Relaxed structures from a DFT study of the aqueous cleavage of the Si-H bond of Si(GeH3)2(OH)-H (a cluster model of SiGe) by F⁻; 3 further explicit waters

They can include metastable forms and fragments. Learned potentials proposed many of the starting structures.

The reactants' complex (1 F, 2 Ge, 14 H, 4 O and 1 Si atoms, charge -1, singlet), relaxed in B3LYP-D4 in a continuum of water:
22
pbc="F F F"
O -1.007 0.992 -0.95
Si 0.617 1.265 -0.757
Ge 1.847 -0.782 -0.535
Ge 1.102 2.699 1.103
H 1.064 1.961 -1.994
F -2.083 -0.53 0.723
O -0.695 -0.498 2.936
O -1.51 -2.709 -0.579
O -1.51 -1.071 -2.877
H -1.465 0.407 -0.252
H 3.348 -0.482 -0.316
H 1.723 -1.672 -1.791
H 1.355 -1.604 0.675
H 0.931 1.982 2.461
H 2.567 3.187 1.031
H 0.187 3.945 1.123
H -0.07 0.234 2.829
H -1.22 -0.5 2.091
H -0.592 -2.922 -0.354
H -1.727 -1.905 -0.028
H -1.365 -0.246 -2.371
H -1.499 -1.753 -2.169

The products' complex (1 F, 2 Ge, 14 H, 4 O and 1 Si atoms, charge -1, singlet), relaxed in B3LYP-D4 in a continuum of water:
22
pbc="F F F"
O -0.052 1.303 0.568
Si -0.469 1.274 -0.964
Ge -2.467 -0.008 -1.365
Ge 1.336 0.6 -2.407
H 0.277 -2.137 -0.073
F -0.864 2.794 -1.498
O 2.347 0.457 1.296
O -1.395 -0.149 2.322
O 1.089 -1.006 3.353
H 1.452 0.795 0.986
H -2.275 -1.483 -0.943
H -2.882 -0.016 -2.855
H -3.671 0.538 -0.56
H 0.932 0.575 -3.901
H 1.825 -0.823 -2.05
H 2.559 1.541 -2.282
H 1.637 -0.554 2.673
H -0.922 0.41 1.633
H 2.653 -0.119 0.579
H -1.828 -0.85 1.814
H 0.173 -0.785 3.073
H 0.544 -2.359 0.603

An intermediate (1 F, 2 Ge, 14 H, 4 O and 1 Si atoms, charge -1, singlet), relaxed in B3LYP-D4 in a continuum of water:
22
pbc="F F F"
O -1.391 1.021 -0.311
Si 0.028 1.55 0.483
Ge 1.967 0.139 0.681
Ge -0.947 0.663 2.639
H 0.103 2.93 1.046
F 0.615 2.191 -1.091
O -1.71 -1.701 -0.233
O 0.329 -2.138 -2.024
O 0.844 0.371 -3.168
H -1.406 1.242 -1.257
H 3.014 0.214 -0.461
H 2.727 0.472 1.993
H 1.566 -1.352 0.812
H -1.17 -0.884 2.761
H -2.358 1.227 3.028
H -0.099 0.979 3.918
H -1.665 -0.714 -0.23
H -1.472 -1.951 0.674
H -0.015 -2.739 -2.702
H -0.409 -2.043 -1.37
H 0.656 -0.497 -2.746
H 0.793 1.021 -2.44

An intermediate (1 F, 2 Ge, 14 H, 4 O and 1 Si atoms, charge -1, singlet), relaxed in B3LYP-D4 in a continuum of water:
22
pbc="F F F"
O 1.233 -1.614 0.13
Si 1.225 -0.421 1.242
Ge 0.483 1.695 0.381
Ge 3.383 -0.371 2.275
H -2.695 -1.507 0.068
F 0.144 -0.813 2.42
O -0.797 -1.861 -1.465
O -1.295 0.532 -2.878
O -3.338 0.575 -1.059
H 0.452 -1.705 -0.516
H 1.08 2.839 1.229
H 0.96 1.886 -1.074
H -1.052 1.825 0.416
H 4.438 0.114 1.261
H 3.792 -1.773 2.773
H 3.387 0.597 3.475
H -1.59 -1.748 -0.831
H -0.862 -1.068 -2.045
H -0.627 1.175 -2.595
H -2.044 0.648 -2.237
H -3.088 -0.284 -0.561
H -3.187 1.279 -0.408
